Relaxed structures: Pm-3m HfRu(100) on Fm-3m Au(100)

4 cells of HfRu(100) on 5 of Au(100), with [001] along [01-3]; the film is strained by +1.0% and +1.0% in the plane and −0.2% along its normal. The learned potential PET-MAD placed the film on the substrate, for up to three pairs of terminations. DFT then relaxed up to 6 Å on each side of the interface, with the rest of the substrate held and the rest of the film rigid, and the same atoms of each slab alone.

The interface (30 Au, 16 Hf and 16 Ru atoms), relaxed in r2SCAN+rVV10:
62
Lattice="2.9074 5.8147 0 -5.8147 2.9074 0 0 0 38.4" pbc="T T F"
Au -1.451 1.448 7.379
Au -4.358 4.355 7.379
Au -1.451 4.355 7.379
Au 1.456 4.355 7.379
Au -1.451 7.262 7.379
Au -2.906 2.9 9.416
Au 0.001 2.9 9.416
Au -2.906 5.807 9.416
Au 0.001 5.807 9.416
Au -2.906 8.715 9.416
Au -1.447 1.457 11.484
Au -4.354 4.364 11.484
Au -1.447 4.364 11.484
Au 1.46 4.364 11.484
Au -1.447 7.271 11.484
Au -2.918 2.922 13.544
Au 0.011 2.91 13.489
Au -2.882 5.808 13.546
Au 0.018 5.837 13.545
Au -2.911 8.708 13.545
Au -1.42 1.51 15.573
Au -1.39 4.34 15.569
Au 1.44 4.308 15.581
Au -4.407 4.386 15.585
Au -1.447 7.278 15.591
Au -2.92 2.971 17.634
Au -2.849 5.748 17.633
Au 2.845 5.782 17.644
Au 0.067 5.853 17.623
Au 0.035 2.908 18.29
Hf -2.049 1.704 19.89
Hf -4.59 3.723 19.895
Hf -1.159 4.982 19.9
Hf -3.698 6.996 19.904
Ru 0.027 2.901 21.497
Ru -1.424 7.263 21.53
Ru -2.88 4.359 21.666
Ru 1.478 5.808 21.666
Hf -2.143 2.155 23.192
Hf -5.04 3.638 23.193
Hf -0.72 5.073 23.196
Hf -3.616 6.557 23.197
Ru 0.027 2.902 24.76
Ru -2.88 4.355 24.788
Ru 1.482 5.81 24.788
Ru -1.426 7.263 24.77
Hf -2.153 2.176 26.418
Hf -5.061 3.629 26.418
Hf -0.7 5.083 26.418
Hf -3.607 6.537 26.418
Ru 0.029 2.899 27.949
Ru -2.878 4.353 27.949
Ru 1.483 5.806 27.949
Ru -1.424 7.26 27.949
Hf -2.152 2.171 29.662
Hf -5.059 3.625 29.662
Hf -0.698 5.079 29.662
Hf -3.605 6.532 29.662
Ru 0.028 2.897 30.943
Ru -2.879 4.35 30.943
Ru 1.482 5.804 30.943
Ru -1.426 7.258 30.943

The strained slab of Pm-3m HfRu(100) alone (16 Hf and 16 Ru atoms), relaxed in r2SCAN+rVV10:
32
Lattice="2.9074 5.8147 0 -5.8147 2.9074 0 0 0 25.6" pbc="T T F"
Hf -2.155 2.179 7.438
Hf -0.701 5.087 7.438
Hf -5.067 3.622 7.452
Hf -3.614 6.53 7.452
Ru 0.027 2.904 8.912
Ru -2.884 4.357 8.911
Ru 1.48 5.812 8.911
Ru -1.43 7.265 8.912
Hf -2.155 2.179 10.599
Hf -5.063 3.631 10.607
Hf -0.701 5.087 10.599
Hf -3.609 6.538 10.607
Ru 0.025 2.905 12.155
Ru -2.882 4.359 12.154
Ru 1.479 5.812 12.154
Ru -1.428 7.266 12.155
Hf -2.156 2.178 13.798
Hf -5.063 3.632 13.798
Hf -0.702 5.086 13.798
Hf -3.609 6.539 13.798
Ru 0.027 2.902 15.329
Ru -2.881 4.355 15.329
Ru 1.48 5.809 15.329
Ru -1.427 7.263 15.329
Hf -2.154 2.174 17.042
Hf -5.061 3.628 17.042
Hf -0.7 5.081 17.042
Hf -3.608 6.535 17.042
Ru 0.026 2.899 18.323
Ru -2.882 4.353 18.323
Ru 1.479 5.806 18.323
Ru -1.428 7.26 18.323

The interface (30 Au, 16 Hf and 16 Ru atoms), relaxed in r2SCAN+rVV10:
62
Lattice="2.9074 5.8147 0 -5.8147 2.9074 0 0 0 38.4" pbc="T T F"
Au -1.451 1.448 7.434
Au -4.358 4.355 7.434
Au -1.451 4.355 7.434
Au 1.456 4.355 7.434
Au -1.451 7.262 7.434
Au -2.906 2.9 9.471
Au 0.001 2.9 9.471
Au -2.906 5.807 9.471
Au 0.001 5.807 9.471
Au -2.906 8.715 9.471
Au -1.447 1.457 11.539
Au -4.354 4.364 11.539
Au -1.447 4.364 11.539
Au 1.46 4.364 11.539
Au -1.447 7.271 11.539
Au -5.792 2.917 13.597
Au -2.913 2.906 13.597
Au 0.004 2.926 13.597
Au -2.898 5.817 13.559
Au 0.014 5.805 13.598
Au -1.442 1.461 15.585
Au 1.528 4.321 15.66
Au -4.31 4.426 15.664
Au -1.506 4.404 15.663
Au -1.485 7.211 15.661
Au 0.201 5.715 17.641
Au -3.005 2.717 17.655
Au -0.18 3.016 17.658
Au -5.706 3.103 17.652
Au -2.885 5.809 17.991
Ru 0.84 2.131 19.894
Ru -2.117 3.711 19.897
Ru 2.165 4.985 19.896
Ru -0.789 6.562 19.899
Hf -1.428 1.44 21.185
Hf -4.337 2.893 21.234
Hf 0.025 4.347 21.24
Hf -2.882 5.801 21.299
Ru 0.748 2.162 22.94
Ru -2.151 3.616 22.94
Ru 2.201 5.079 22.94
Ru -0.697 6.532 22.941
Hf -1.429 1.44 24.449
Hf -4.336 2.893 24.462
Hf 0.025 4.347 24.464
Hf -2.882 5.801 24.481
Ru 0.752 2.166 26.101
Ru -2.155 3.62 26.101
Ru 2.206 5.074 26.101
Ru -0.701 6.527 26.101
Hf -1.426 1.441 27.692
Hf -4.333 2.894 27.692
Hf 0.028 4.348 27.692
Hf -2.88 5.802 27.692
Ru 0.754 2.163 29.375
Ru -2.154 3.616 29.375
Ru 2.207 5.07 29.375
Ru -0.7 6.524 29.375
Hf -1.423 1.447 30.885
Hf -4.33 2.9 30.885
Hf 0.031 4.354 30.885
Hf -2.876 5.808 30.885

The strained slab of Pm-3m HfRu(100) alone (16 Hf and 16 Ru atoms), relaxed in r2SCAN+rVV10:
32
Lattice="2.9074 5.8147 0 -5.8147 2.9074 0 0 0 25.6" pbc="T T F"
Ru 0.751 2.165 7.384
Ru -2.156 3.619 7.384
Ru 2.205 5.072 7.38
Ru -0.702 6.526 7.38
Hf -1.429 1.439 8.693
Hf -4.336 2.892 8.693
Hf 0.025 4.346 8.692
Hf -2.883 5.8 8.692
Ru 0.751 2.166 10.383
Ru -2.156 3.619 10.383
Ru 2.205 5.073 10.383
Ru -0.702 6.527 10.383
Hf -1.429 1.44 11.915
Hf -4.337 2.893 11.915
Hf 0.024 4.346 11.915
Hf -2.883 5.8 11.915
Ru 0.751 2.166 13.541
Ru -2.156 3.62 13.541
Ru 2.205 5.073 13.541
Ru -0.703 6.527 13.541
Hf -1.427 1.441 15.132
Hf -4.335 2.894 15.132
Hf 0.026 4.348 15.132
Hf -2.881 5.802 15.132
Ru 0.753 2.162 16.815
Ru -2.155 3.616 16.815
Ru 2.206 5.07 16.815
Ru -0.701 6.523 16.815
Hf -1.424 1.446 18.326
Hf -4.331 2.9 18.326
Hf 0.03 4.354 18.326
Hf -2.877 5.808 18.326
